Relaxed point defects in Bi3O2Se3 (I4/mmm)

Each is one defect in a periodic cell, named by the atoms that it adds and removes. Nearby atoms may have rearranged, and its site needn't be the most stable one. Unless it was free, the lattice is the bulk crystal's, which may come from another functional.

One Se vacancy (Bi48O32Se47, charge +2), loosely relaxed in r2SCAN+rVV10:
127
Lattice="8.0349 -8.0349 0 8.0349 8.0349 0 6.0262 2.0087 22.3652" pbc="T T T"
Se 10.046 -2.006 1.006
Se 10.044 -6.018 1.147
Se 6.028 2.011 1.129
Se 10.041 2.004 1.146
Se 14.064 2.007 1.129
Se 10.045 6.026 1.128
Se 5.988 -2.003 1.151
Se 14.099 -2.004 1.154
Bi 8.128 -3.911 2.582
Bi 11.962 -3.915 2.584
Bi 8.131 -0.103 2.58
Bi 11.959 -0.099 2.583
Bi 4.027 0.011 2.678
Bi 16.06 0.012 2.679
Bi 8.026 4.011 2.679
Bi 12.062 4.012 2.678
O 8.048 -6.015 3.819
O 6.016 -3.998 3.841
O 4.005 -2.006 3.848
O 6.015 -0.014 3.842
O 14.071 -0.013 3.84
O 4.005 2.019 3.819
O 8.048 2.004 3.82
O 12.04 2.004 3.82
O 6.036 4.036 3.84
O 8.048 6.029 3.848
O 10.043 -4.014 3.871
O 8.024 -2.006 3.872
O 12.064 -2.006 3.87
O 2.009 -0.003 3.868
O 10.043 0.002 3.872
O 10.044 4.026 3.868
Bi 6.027 2.01 5.035
Bi 14.06 2.012 5.035
Bi 10.042 -6.022 5.09
Bi 6.017 -2.005 5.102
Bi 10.043 -2.007 5.147
Bi 14.068 -2.006 5.1
Bi 10.043 2.011 5.09
Bi 10.043 6.029 5.12
Se 8.035 -4.011 6.535
Se 12.051 -4.011 6.535
Se 4.01 0.013 6.547
Se 8.036 -0.002 6.54
Se 12.05 -0.002 6.537
Se 16.069 0.009 6.544
Se 8.038 4.014 6.544
Se 12.049 4.015 6.543
Bi 8.032 -4.016 9.191
Bi 12.056 -4.016 9.191
Bi 4.02 0.003 9.201
Bi 8.031 0.001 9.197
Bi 12.057 0.001 9.195
Bi 16.067 0.004 9.2
Bi 8.032 4.017 9.196
Bi 12.055 4.017 9.197
Se 10.043 -6.025 9.776
Se 6.027 -2.011 9.782
Se 10.043 -2.01 9.775
Se 14.06 -2.01 9.772
Se 6.025 2.009 9.782
Se 10.042 2.008 9.782
Se 14.059 2.009 9.776
Se 10.042 6.024 9.778
Se 12.048 -4.017 12.66
Se 8.034 0 12.675
Se 12.047 0 12.659
Se 16.068 0.002 12.658
Se 8.032 4.017 12.664
Se 12.048 4.018 12.662
Se 16.067 4.019 12.661
Se 12.049 8.036 12.661
Bi 10.043 -2.009 13.171
Bi 14.058 -2.003 13.161
Bi 6.022 2.002 13.169
Bi 10.043 2.003 13.171
Bi 14.058 1.998 13.161
Bi 18.075 1.999 13.164
Bi 10.04 6.031 13.165
Bi 14.057 6.028 13.17
Se 10.047 -2.02 15.844
Se 14.053 -2.011 15.833
Se 6.022 2.014 15.847
Se 10.044 2.014 15.847
Se 14.052 2.008 15.834
Se 18.085 2.005 15.835
Se 10.05 6.022 15.835
Se 14.06 6.014 15.846
Bi 12.054 -4.017 17.215
Bi 8.038 0 17.242
Bi 12.056 0.001 17.236
Bi 12.053 4.016 17.214
Bi 16.073 3.989 17.249
Bi 12.055 8.034 17.235
Bi 16.073 -0.001 17.3
Bi 8.037 4.049 17.251
O 14.05 -3.98 18.529
O 12.062 -2.013 18.512
O 16.07 -1.993 18.545
O 10.044 -0.002 18.524
O 14.062 -0.001 18.537
O 18.077 0 18.537
O 8.037 2.022 18.495
O 12.061 2.01 18.511
O 16.069 1.99 18.546
O 20.082 2.009 18.513
O 14.05 3.978 18.528
O 18.09 3.978 18.528
O 10.056 4.055 18.529
O 12.045 6.024 18.512
O 16.072 6.008 18.495
O 14.063 8.033 18.522
Bi 10.032 -2.006 19.715
Bi 14.011 -2.031 19.702
Bi 6.044 2.003 19.714
Bi 10.031 2.002 19.715
Bi 14.012 2.029 19.7
Bi 18.131 2.03 19.699
Bi 10.096 6.004 19.7
Bi 14.078 6.028 19.713
Se 12.054 -4.019 21.188
Se 8.036 -0.001 21.187
Se 11.987 0.001 21.207
Se 12.052 4.018 21.187
Se 16.071 3.971 21.21
Se 8.037 4.057 21.212
Se 12.122 8.032 21.203

One Se vacancy (Bi48O32Se47, charge +1, atomic moments summing to 0.6 μB), relaxed in r2SCAN+rVV10:
127
Lattice="8.0349 -8.0349 0 8.0349 8.0349 0 6.0262 2.0087 22.3652" pbc="T T T"
Se 10.037 -2.006 1
Se 6.025 2.013 1.138
Se 14.061 2.013 1.139
Se 10.043 6.03 1.142
Se 10.041 -6.018 1.164
Se 6.005 -2.004 1.168
Se 14.075 -2.001 1.169
Se 10.04 2.013 1.162
Bi 8.125 -3.911 2.553
Bi 11.965 -3.918 2.557
Bi 8.125 -0.092 2.554
Bi 11.962 -0.089 2.556
Bi 4.027 0.015 2.639
Bi 16.056 0.016 2.638
Bi 8.021 4.016 2.639
Bi 12.063 4.016 2.639
O 8.045 -6.02 3.81
O 6.015 -3.998 3.829
O 4.006 -2.003 3.834
O 2.008 0 3.849
O 6.015 -0.009 3.828
O 14.066 -0.009 3.827
O 4.006 2.017 3.809
O 8.045 2.013 3.81
O 12.04 2.012 3.81
O 6.032 4.037 3.829
O 10.041 4.03 3.85
O 8.043 6.033 3.835
O 10.042 -4.013 3.858
O 8.026 -2.002 3.854
O 12.058 -2.002 3.854
O 10.041 0.007 3.859
Bi 6.025 2.013 5.015
Bi 14.059 2.015 5.014
Bi 10.04 -6.023 5.065
Bi 6.016 -2.003 5.072
Bi 10.042 -2.003 5.114
Bi 14.066 -2.002 5.072
Bi 10.041 2.019 5.065
Bi 10.041 6.033 5.088
Se 8.035 -4.007 6.533
Se 12.048 -4.008 6.533
Se 4.011 0.01 6.546
Se 8.035 0.001 6.536
Se 12.048 0.002 6.534
Se 16.068 0.009 6.543
Se 8.035 4.021 6.545
Se 12.047 4.023 6.546
Bi 8.036 -4.015 9.175
Bi 12.051 -4.015 9.176
Bi 4.016 0.003 9.186
Bi 8.035 0.003 9.179
Bi 12.05 0.003 9.176
Bi 16.071 0.004 9.184
Bi 8.036 4.018 9.186
Bi 12.049 4.018 9.186
Se 10.042 -6.025 9.774
Se 6.026 -2.011 9.778
Se 10.042 -2.009 9.772
Se 14.058 -2.009 9.769
Se 6.025 2.008 9.782
Se 10.041 2.005 9.782
Se 14.059 2.009 9.774
Se 10.042 6.025 9.78
Se 12.047 -4.017 12.66
Se 8.032 0 12.676
Se 12.046 -0.001 12.66
Se 16.066 -0.001 12.656
Se 8.032 4.017 12.67
Se 12.048 4.02 12.668
Se 16.064 4.019 12.663
Se 12.048 8.035 12.668
Bi 10.041 -2.014 13.185
Bi 14.059 -2.011 13.177
Bi 6.022 2.006 13.187
Bi 10.042 2.007 13.187
Bi 14.057 2.002 13.178
Bi 18.072 2.003 13.179
Bi 10.037 6.024 13.18
Bi 14.055 6.023 13.188
Se 14.057 -2.018 15.841
Se 14.056 2.008 15.842
Se 18.085 2.006 15.842
Se 10.05 6.019 15.843
Se 10.049 -2.019 15.855
Se 6.026 2.01 15.857
Se 10.048 2.008 15.857
Se 14.059 6.018 15.858
Bi 12.058 -4.019 17.244
Bi 12.057 4.015 17.244
Bi 8.04 0.001 17.281
Bi 12.066 0 17.273
Bi 16.077 -0.001 17.336
Bi 8.039 4.038 17.283
Bi 16.076 3.999 17.281
Bi 12.052 8.033 17.271
O 14.054 -3.994 18.545
O 12.07 -2.017 18.53
O 10.052 -0.003 18.54
O 8.038 2.016 18.524
O 12.071 2.012 18.529
O 20.076 2.011 18.53
O 10.056 4.042 18.545
O 14.053 3.99 18.544
O 18.09 3.988 18.543
O 12.04 6.022 18.531
O 16.073 6.013 18.522
O 14.059 8.033 18.539
O 16.072 -2.002 18.556
O 14.069 -0.002 18.563
O 18.073 0 18.563
O 16.07 1.996 18.558
Bi 14.018 -2.044 19.733
Bi 14.021 2.039 19.731
Bi 18.131 2.038 19.732
Bi 10.096 5.991 19.735
Bi 10.038 -2.002 19.757
Bi 6.042 1.997 19.758
Bi 10.038 1.996 19.758
Bi 14.077 6.033 19.758
Se 12.055 -4.019 21.182
Se 8.038 -0.001 21.185
Se 12.037 -0.003 21.208
Se 8.038 4.041 21.211
Se 12.055 4.015 21.18
Se 16.073 3.988 21.209
Se 12.074 8.033 21.209

One Se vacancy (Bi48O32Se47, charge -2), loosely relaxed in r2SCAN+rVV10:
127
Lattice="8.0349 -8.0349 0 8.0349 8.0349 0 6.0262 2.0087 22.3652" pbc="T T T"
Se 10.039 -6.027 1.172
Se 6.024 -2.001 1.177
Se 10.041 -1.999 1.184
Se 14.061 -2.004 1.179
Se 6.026 2.014 1.179
Se 10.041 2.015 1.179
Se 14.057 2.014 1.175
Se 10.039 6.03 1.171
Bi 8.032 -4.014 2.619
Bi 12.049 -4.015 2.608
Bi 4.015 0.004 2.614
Bi 8.033 -0.002 2.624
Bi 12.05 0.004 2.616
Bi 16.068 0.007 2.621
Bi 8.034 4.021 2.61
Bi 12.051 4.021 2.607
O 8.032 -6.02 3.843
O 4.018 -2.008 3.839
O 8.032 -2.007 3.849
O 12.046 -2.009 3.84
O 4.009 2.013 3.838
O 8.035 2.011 3.847
O 12.055 2.015 3.838
O 6.02 4.014 3.849
O 8.034 6.027 3.838
O 6.022 -4.012 3.854
O 10.043 -4.012 3.854
O 2.008 0.007 3.857
O 6.021 -0.002 3.859
O 10.045 -0.002 3.861
O 14.058 0.006 3.857
O 10.046 4.014 3.85
Bi 10.061 -6.01 5.084
Bi 6.018 -2.003 5.101
Bi 10.046 -2.002 5.1
Bi 14.05 -2.021 5.085
Bi 6.03 2.019 5.102
Bi 10.037 2.019 5.103
Bi 14.039 2.024 5.084
Bi 10.052 6.014 5.086
Se 8.033 -4.019 6.549
Se 16.068 -0.01 6.501
Se 8.033 4.018 6.526
Se 12.055 -4.016 6.596
Se 4.003 0.002 6.555
Se 8.03 0.013 6.569
Se 12.068 -0.006 6.557
Se 12.049 4.016 6.596
Bi 16.069 -0.05 9.137
Bi 8.03 -4.028 9.209
Bi 4.011 -0.007 9.227
Bi 12.059 -0.014 9.228
Bi 8.035 4.001 9.209
Bi 12.029 -4.039 9.31
Bi 8.032 0.02 9.253
Bi 12.076 3.996 9.313
Se 6.047 -2.002 9.728
Se 10.017 -2.008 9.729
Se 6.013 2.001 9.743
Se 10.056 1.996 9.733
Se 9.999 -6.086 9.765
Se 14.074 -2.037 9.78
Se 14.104 1.943 9.762
Se 10.035 5.995 9.776
Se 11.967 -4.05 12.596
Se 8.033 0.041 12.635
Se 12.07 -0.013 12.647
Se 8.026 3.951 12.559
Se 12.124 3.987 12.581
Se 16.067 4.058 12.632
Se 12.024 8.016 12.647
Bi 10.121 -1.965 13.147
Bi 14.294 1.908 13.114
Bi 17.854 1.921 13.114
Bi 5.912 2.027 13.126
Bi 10.154 2.031 13.121
Bi 13.98 6.066 13.144
Bi 14.479 -1.819 13.159
Bi 9.651 6.188 13.155
Se 10.058 -1.994 15.818
Se 14.123 -2.025 15.814
Se 6.022 2.02 15.815
Se 10.05 2.018 15.811
Se 14.097 2.021 15.796
Se 18.048 2.025 15.794
Se 9.989 6.007 15.812
Se 14.05 6.042 15.817
Bi 8.039 0.006 17.243
Bi 12.05 -4.036 17.255
Bi 12.055 -0.001 17.253
Bi 16.071 -0.028 17.27
Bi 8.038 4.043 17.257
Bi 12.061 3.999 17.254
Bi 16.073 3.975 17.253
Bi 12.058 8.033 17.252
O 14.052 -4.016 18.524
O 12.061 -2.004 18.499
O 16.073 -2.011 18.54
O 10.066 0.002 18.511
O 14.059 -0.001 18.536
O 18.087 -0.002 18.534
O 8.038 1.986 18.513
O 12.065 2.007 18.503
O 16.072 2.032 18.535
O 20.081 2.007 18.501
O 10.06 4.019 18.525
O 14.055 4.01 18.518
O 18.091 4.01 18.518
O 12.049 6.032 18.499
O 16.072 6.036 18.505
O 14.046 8.036 18.51
Bi 10.041 -2.008 19.717
Bi 14.048 -2.013 19.742
Bi 6.034 2.007 19.729
Bi 10.042 2.008 19.729
Bi 14.065 2.005 19.741
Bi 18.081 2.003 19.74
Bi 10.063 6.022 19.742
Bi 14.07 6.026 19.717
Se 12.054 -4.021 21.196
Se 8.04 -0.002 21.191
Se 12.045 -0.003 21.198
Se 16.074 -0.011 21.205
Se 8.037 4.009 21.193
Se 12.057 4.012 21.2
Se 16.074 4.018 21.199
Se 12.064 8.031 21.2

One Se vacancy (Bi48O32Se47, charge -1, atomic moments summing to 0.7 μB), relaxed in r2SCAN+rVV10:
127
Lattice="8.0349 -8.0349 0 8.0349 8.0349 0 6.0262 2.0087 22.3652" pbc="T T T"
Se 10.041 -6.023 1.174
Se 6.028 -2.002 1.176
Se 10.042 -2.002 1.181
Se 14.06 -2.004 1.176
Se 6.026 2.013 1.176
Se 10.043 2.015 1.176
Se 14.06 2.015 1.174
Se 10.044 6.03 1.172
Bi 8.035 -4.016 2.603
Bi 12.052 -4.013 2.6
Bi 4.016 0.004 2.602
Bi 8.035 0.004 2.605
Bi 12.052 0.004 2.602
Bi 16.069 0.005 2.61
Bi 8.034 4.024 2.603
Bi 12.052 4.022 2.599
O 8.033 -6.023 3.836
O 6.023 -4.014 3.847
O 10.045 -4.014 3.847
O 4.013 -2.007 3.833
O 8.033 -2.005 3.838
O 12.052 -2.007 3.835
O 2.008 0.004 3.849
O 4.012 2.013 3.833
O 8.034 2.012 3.838
O 12.053 2.014 3.833
O 6.023 4.021 3.847
O 10.045 4.021 3.846
O 8.034 6.029 3.835
O 6.024 0.003 3.851
O 10.045 0.003 3.852
O 14.06 0.004 3.851
Bi 10.055 -6.012 5.073
Bi 6.026 -2.003 5.087
Bi 10.039 -2.003 5.087
Bi 14.046 -2.015 5.074
Bi 6.027 2.012 5.087
Bi 10.038 2.013 5.087
Bi 14.045 2.024 5.073
Bi 10.054 6.02 5.074
Se 8.031 -4.008 6.531
Se 4.008 0.007 6.543
Se 12.054 0.011 6.548
Se 16.065 0.007 6.51
Se 8.031 4.016 6.527
Se 12.046 -4.006 6.577
Se 8.03 0.007 6.559
Se 12.043 4.028 6.576
Bi 16.067 -0.002 9.131
Bi 8.029 -4.003 9.184
Bi 4.007 0.002 9.201
Bi 8.031 0.007 9.227
Bi 12.068 -0.002 9.204
Bi 8.035 4 9.182
Bi 12.05 -4.016 9.257
Bi 12.056 4.019 9.258
Se 6.024 -1.996 9.745
Se 10.043 -1.995 9.734
Se 6.014 1.999 9.735
Se 10.057 1.993 9.745
Se 10.015 -6.033 9.758
Se 14.093 -2.018 9.76
Se 14.089 2 9.757
Se 10.016 6.024 9.761
Se 12.023 -4.041 12.649
Se 8.032 3.897 12.606
Se 12.059 4.008 12.649
Se 16.07 4.124 12.62
Se 8.033 -0.001 12.66
Se 12.138 -0.008 12.665
Se 11.966 8.026 12.66
Bi 14.364 -1.922 13.149
Bi 14.327 1.936 13.142
Bi 17.821 1.94 13.142
Bi 10.139 -1.978 13.176
Bi 5.925 1.981 13.173
Bi 10.146 1.979 13.173
Bi 9.748 6.105 13.15
Bi 13.965 6.055 13.175
Se 10.056 -2.005 15.836
Se 14.11 -2.036 15.806
Se 6.018 1.995 15.836
Se 10.058 1.992 15.836
Se 14.1 2.035 15.801
Se 18.042 2.031 15.799
Se 9.999 5.996 15.802
Se 14.051 6.032 15.836
Bi 12.056 -4.025 17.262
Bi 8.038 -0.005 17.257
Bi 12.053 -0.005 17.262
Bi 16.071 -0.008 17.279
Bi 8.039 4.042 17.26
Bi 12.055 4.011 17.261
Bi 16.072 3.983 17.26
Bi 12.058 8.03 17.263
O 14.056 -4.017 18.526
O 12.064 -2.007 18.506
O 16.073 -2.02 18.531
O 10.068 -0.004 18.518
O 14.065 -0.003 18.534
O 18.081 -0.004 18.533
O 8.038 1.991 18.517
O 12.063 2 18.507
O 16.072 2.015 18.529
O 20.081 2 18.506
O 10.056 4.017 18.527
O 14.055 4.009 18.526
O 18.09 4.009 18.525
O 12.046 6.027 18.505
O 16.072 6.034 18.517
O 14.043 8.03 18.518
Bi 10.043 -2.015 19.732
Bi 14.057 -2.015 19.746
Bi 6.034 2.003 19.734
Bi 10.042 2.004 19.734
Bi 14.058 2.003 19.745
Bi 18.087 2.003 19.745
Bi 10.054 6.021 19.745
Bi 14.068 6.02 19.732
Se 12.057 -4.024 21.194
Se 8.039 -0.006 21.191
Se 12.046 -0.005 21.197
Se 16.074 -0.005 21.201
Se 8.038 4.009 21.194
Se 12.056 4.012 21.197
Se 16.075 4.015 21.196
Se 12.063 8.029 21.197

One Bi vacancy (Bi47O32Se48, charge +1), loosely relaxed in r2SCAN+rVV10:
127
Lattice="8.0349 -8.0349 0 8.0349 8.0349 0 6.0262 2.0087 22.3652" pbc="T T T"
Se 6.102 -1.99 1.122
Se 10.109 -1.985 1.131
Se 14.505 1.71 1.122
Se 6.105 2.021 1.133
Se 10.172 2.055 1.12
Se 9.65 6.651 1.145
Se 9.152 -6.933 1.185
Se 14.139 -1.983 1.153
Bi 12.181 -3.961 2.611
Bi 8.157 0.039 2.621
Bi 12.165 -0.036 2.643
Bi 8.099 -3.931 2.699
Bi 4.174 0.013 2.697
Bi 8.071 4.037 2.662
Bi 12.156 4.043 2.691
O 8.091 -5.87 3.837
O 6.088 -3.966 3.822
O 10.13 -3.994 3.799
O 4.121 -2.005 3.812
O 12.115 -2.038 3.798
O 2.226 -0.001 3.841
O 4.1 2.038 3.799
O 8.109 2.065 3.839
O 12.15 2.074 3.786
O 6.064 4.015 3.801
O 10.172 4.059 3.787
O 8.105 -1.99 3.855
O 6.096 0.02 3.871
O 10.151 0.016 3.851
O 13.973 0 3.925
O 8.098 5.866 3.915
Bi 10.053 -6.078 4.956
Bi 14.234 -1.912 5.05
Bi 14.227 1.94 5.014
Bi 10.043 6.115 5.004
Bi 10.155 -2.02 5.108
Bi 6.076 2.049 5.117
Bi 10.161 2.049 5.082
Bi 6.098 -1.994 5.151
Se 12.107 -4.012 6.518
Se 8.11 0.025 6.517
Se 16.13 0.011 6.513
Se 12.128 4.041 6.524
Se 8.106 -3.953 6.563
Se 4.129 0.018 6.567
Se 12.07 0.027 6.567
Se 8.111 3.977 6.574
Bi 12.079 -4.013 9.149
Bi 8.069 -3.999 9.193
Bi 4.055 0.007 9.202
Bi 8.072 0.009 9.166
Bi 12.07 0.009 9.204
Bi 16.099 0.005 9.184
Bi 8.071 4.011 9.202
Bi 12.084 4.029 9.154
Se 10.056 -6.024 9.766
Se 6.046 -2.003 9.769
Se 10.063 -2.004 9.779
Se 14.084 -2.004 9.751
Se 6.045 2.012 9.773
Se 10.065 2.01 9.794
Se 14.085 2.013 9.771
Se 10.057 6.034 9.765
Se 16.058 0.005 12.636
Se 12.039 -4.01 12.653
Se 8.024 0.005 12.653
Se 12.042 0.008 12.669
Se 8.022 4.019 12.665
Se 12.042 4.019 12.655
Se 16.058 4.024 12.66
Se 12.038 8.035 12.672
Bi 6 2.003 13.149
Bi 18.055 2.007 13.15
Bi 10.021 -2.004 13.166
Bi 14.04 -2.006 13.155
Bi 10.021 2.005 13.166
Bi 14.046 2.009 13.162
Bi 10.019 6.024 13.157
Bi 14.042 6.027 13.161
Se 10.004 -2.004 15.833
Se 14.015 -1.998 15.823
Se 5.969 1.995 15.817
Se 10.014 2.001 15.834
Se 14.03 2.011 15.841
Se 18.012 2.002 15.821
Se 9.989 6.007 15.825
Se 14.018 6.001 15.831
Bi 11.993 -4.038 17.237
Bi 12.003 0.007 17.218
Bi 11.985 4.007 17.246
Bi 11.99 8.032 17.207
Bi 7.964 -0.004 17.253
Bi 16.004 -0.014 17.251
Bi 7.97 4.007 17.292
Bi 16.004 4.009 17.267
O 13.987 -4.025 18.519
O 11.993 -2.009 18.503
O 16.01 -2.037 18.532
O 9.993 -0.001 18.517
O 14.01 -0.012 18.508
O 18.029 -0.035 18.516
O 7.976 1.993 18.517
O 11.997 2.002 18.498
O 16.035 2.001 18.496
O 20 1.987 18.457
O 9.977 4.005 18.538
O 14.011 4.033 18.514
O 18.056 4.035 18.537
O 11.973 6.019 18.509
O 16.035 6.056 18.532
O 13.988 8.002 18.481
Bi 9.991 -2.02 19.673
Bi 13.965 -1.971 19.7
Bi 5.919 1.967 19.667
Bi 10.036 1.98 19.697
Bi 17.999 1.976 19.736
Bi 13.96 6.004 19.73
Bi 10.018 6.061 19.708
Bi 14.006 2.006 19.763
Se 12.031 0.02 21.156
Se 16.008 0.005 21.165
Se 12.007 4.004 21.168
Se 16.03 4.018 21.159
Se 11.967 8.004 21.193
Se 12.035 -4.041 21.268
Se 7.95 0.089 21.319
Se 7.819 3.859 21.519

One Bi vacancy (Bi47O32Se48, charge +3), loosely relaxed in r2SCAN+rVV10:
127
Lattice="8.0349 -8.0349 0 8.0349 8.0349 0 6.0262 2.0087 22.3652" pbc="T T T"
Se 6.055 -2.019 1.121
Se 10.026 -2.022 1.122
Se 14.412 -1.254 1.144
Se 1.666 -1.25 1.14
Se 1.66 1.237 1.142
Se 14.415 1.233 1.139
Se 6.056 2.026 1.122
Se 10.026 2.03 1.125
Bi 8.038 -4.014 2.73
Bi 12.055 -4.015 2.726
Bi 8.039 0.006 2.667
Bi 8.038 4.022 2.729
Bi 12.056 4.023 2.727
Bi 4.185 0.004 2.756
Bi 11.892 0.004 2.756
O 6.005 -4.058 3.809
O 10.07 -4.061 3.807
O 11.994 -2.051 3.84
O 4.083 -2.05 3.841
O 2.192 0.003 3.844
O 13.884 0.003 3.845
O 4.082 2.058 3.841
O 11.995 2.059 3.84
O 6.004 4.066 3.808
O 10.071 4.069 3.807
O 8.037 -5.882 3.921
O 8.038 -2.103 3.851
O 8.039 2.112 3.852
O 8.037 5.889 3.924
O 6.091 0.005 3.953
O 9.986 0.004 3.952
Bi 9.97 -6.127 5.031
Bi 14.138 -1.9 5.032
Bi 14.139 1.908 5.032
Bi 9.971 6.134 5.031
Bi 6.024 -2.057 5.202
Bi 10.051 -2.058 5.201
Bi 6.023 2.067 5.203
Bi 10.052 2.066 5.203
Se 12.054 -4.014 6.537
Se 8.039 0.003 6.536
Se 16.072 0.004 6.517
Se 12.057 4.021 6.537
Se 8.035 -3.996 6.595
Se 4.11 0.005 6.572
Se 11.967 0.003 6.57
Se 8.041 4.004 6.595
Bi 8.033 -4.011 9.23
Bi 12.058 -4.017 9.165
Bi 4.039 0.004 9.208
Bi 8.035 0.003 9.187
Bi 12.042 0.004 9.205
Bi 16.069 0.003 9.205
Bi 8.035 4.014 9.231
Bi 12.059 4.019 9.164
Se 10.045 -6.03 9.765
Se 6.024 -2.008 9.779
Se 10.047 -2.008 9.78
Se 14.06 -2.003 9.766
Se 6.025 2.01 9.778
Se 10.048 2.01 9.781
Se 14.061 2.004 9.779
Se 10.047 6.031 9.767
Se 12.048 -4.013 12.648
Se 8.038 0.003 12.643
Se 16.07 0.003 12.626
Se 12.053 4.02 12.647
Se 12.051 0.004 12.656
Se 8.037 4.022 12.667
Se 16.068 4.02 12.663
Se 12.047 8.04 12.657
Bi 14.063 -2.01 13.145
Bi 6.027 2.01 13.135
Bi 10.043 2.01 13.147
Bi 14.064 2.008 13.146
Bi 18.069 2.009 13.14
Bi 14.063 6.029 13.148
Bi 10.039 -2.01 13.159
Bi 10.039 6.027 13.153
Se 10.045 -2.009 15.82
Se 14.059 -1.998 15.812
Se 6.024 2.004 15.803
Se 10.07 2.005 15.815
Se 14.058 2.006 15.829
Se 18.045 2.004 15.809
Se 10.044 6.026 15.816
Se 14.063 6.017 15.815
Bi 12.053 -4.034 17.203
Bi 8.029 0.009 17.203
Bi 12.057 -0.002 17.188
Bi 16.061 -0.003 17.187
Bi 8.029 4.002 17.201
Bi 12.057 4.015 17.189
Bi 16.061 4.014 17.187
Bi 12.053 8.046 17.201
O 14.058 -4.015 18.467
O 12.044 -2.045 18.509
O 16.073 -2.045 18.51
O 10.044 -0.025 18.5
O 14.059 -0.048 18.494
O 18.073 -0.027 18.499
O 8.057 2.006 18.46
O 12.059 2.008 18.457
O 16.058 2.006 18.454
O 20.059 2.006 18.46
O 10.043 4.037 18.498
O 18.074 4.037 18.498
O 14.059 4.059 18.493
O 12.044 6.056 18.51
O 16.074 6.055 18.511
O 14.059 8.025 18.468
Bi 10.041 -2.012 19.629
Bi 6.023 2.004 19.602
Bi 10.041 6.022 19.629
Bi 14.058 -1.974 19.654
Bi 10.105 2.006 19.653
Bi 14.058 2.005 19.734
Bi 18.009 2.005 19.653
Bi 14.059 5.984 19.655
Se 12.072 0.022 21.166
Se 16.047 0.019 21.165
Se 12.074 3.989 21.166
Se 16.05 3.994 21.168
Se 12.071 -4.155 21.363
Se 8.012 0.127 21.359
Se 8.007 3.878 21.361
Se 12.064 8.172 21.361

One Bi vacancy (Bi47O32Se48, charge -1), relaxed in r2SCAN+rVV10:
127
Lattice="8.0349 -8.0349 0 8.0349 8.0349 0 6.0262 2.0087 22.3652" pbc="T T T"
Se 10.041 -6.032 1.169
Se 6.025 -2.015 1.153
Se 10.049 -2.017 1.152
Se 14.067 -2.006 1.17
Se 6.025 2.01 1.153
Se 10.045 2.01 1.154
Se 14.066 2.003 1.168
Se 10.038 6.028 1.17
Bi 16.069 0.004 2.528
Bi 8.036 -4.003 2.595
Bi 4.039 -0.003 2.604
Bi 8.035 -0.006 2.606
Bi 12.03 -0.004 2.604
Bi 8.035 3.995 2.598
Bi 12.053 -4.021 2.661
Bi 12.051 4.015 2.661
O 8.035 -6.021 3.778
O 6.039 -4.003 3.836
O 10.031 -4.003 3.837
O 4.031 -1.999 3.834
O 8.035 -2.009 3.826
O 12.039 -2 3.835
O 2.017 -0.005 3.796
O 6.033 -0.011 3.838
O 10.037 -0.012 3.838
O 14.052 -0.005 3.796
O 4.04 1.992 3.826
O 8.035 1.995 3.823
O 12.03 1.992 3.826
O 6.041 3.997 3.846
O 10.028 3.997 3.845
O 8.034 6.016 3.793
Bi 6.011 -2.036 5.049
Bi 6.009 2.032 5.049
Bi 10.061 2.032 5.048
Bi 9.934 -6.127 5.119
Bi 10.059 -2.036 5.051
Bi 14.165 -1.9 5.109
Bi 14.168 1.909 5.118
Bi 9.937 6.137 5.109
Se 8.033 -4.051 6.51
Se 3.987 0.005 6.521
Se 8.037 -0.029 6.532
Se 12.085 0.005 6.521
Se 16.068 0.02 6.51
Se 8.035 4.019 6.52
Se 12.049 -4.044 6.572
Se 12.056 3.992 6.57
Bi 8.035 -4.083 9.142
Bi 3.829 -0.086 9.132
Bi 12.231 -0.086 9.131
Bi 8.035 3.864 9.141
Bi 12.06 -4.045 9.205
Bi 8.034 -0.104 9.152
Bi 12.033 3.988 9.202
Se 10.135 -5.934 9.716
Se 6.005 -2.021 9.712
Se 10.056 -2.019 9.717
Se 5.859 1.823 9.709
Se 10.202 1.824 9.714
Se 13.964 2.101 9.716
Se 14.855 -1.694 9.756
Se 9.243 6.338 9.755
Se 8.03 -0.009 12.632
Se 12.093 -0.005 12.627
Se 8.031 3.967 12.63
Se 16.066 4.05 12.633
Se 12.008 8.03 12.621
Se 12.098 -3.984 12.656
Se 16.062 0.099 12.704
Se 11.996 4.054 12.654
Bi 10.057 -1.999 13.177
Bi 14.096 -1.986 13.184
Bi 6.02 1.989 13.189
Bi 10.044 1.988 13.188
Bi 14.057 2.028 13.196
Bi 18.076 2.026 13.195
Bi 14.041 6.034 13.18
Bi 10.001 6.052 13.183
Se 10.047 -2.011 15.828
Se 14.064 -2.013 15.831
Se 6.028 2.003 15.831
Se 10.047 2.003 15.832
Se 14.053 2.018 15.842
Se 18.086 2.017 15.842
Se 10.042 6.024 15.83
Se 14.06 6.026 15.828
Bi 12.051 -4.019 17.3
Bi 8.036 -0.004 17.303
Bi 12.054 -0.003 17.302
Bi 16.071 -0.004 17.295
Bi 8.037 4.021 17.303
Bi 12.055 4.016 17.3
Bi 16.071 4.014 17.303
Bi 12.052 8.032 17.303
O 14.065 -4.02 18.538
O 12.052 -2.01 18.528
O 16.072 -2.009 18.524
O 10.043 -0.004 18.538
O 14.062 -0.004 18.536
O 18.079 -0.003 18.539
O 8.035 2.005 18.525
O 12.048 2.007 18.524
O 16.073 2.01 18.525
O 20.09 2.007 18.527
O 10.04 4.017 18.539
O 14.06 4.019 18.537
O 18.081 4.018 18.539
O 12.051 6.027 18.527
O 16.071 6.026 18.527
O 14.061 8.034 18.538
Bi 10.044 -2.01 19.777
Bi 14.061 -2.009 19.774
Bi 6.027 2.008 19.77
Bi 10.043 2.007 19.773
Bi 14.062 2.007 19.774
Bi 18.078 2.007 19.774
Bi 10.044 6.025 19.776
Bi 14.061 6.025 19.775
Se 12.053 -4.019 21.19
Se 8.035 -0.004 21.192
Se 12.056 0.004 21.177
Se 16.065 0.002 21.176
Se 8.037 4.015 21.191
Se 12.058 4.009 21.176
Se 16.063 4.01 21.177
Se 12.051 8.031 21.192
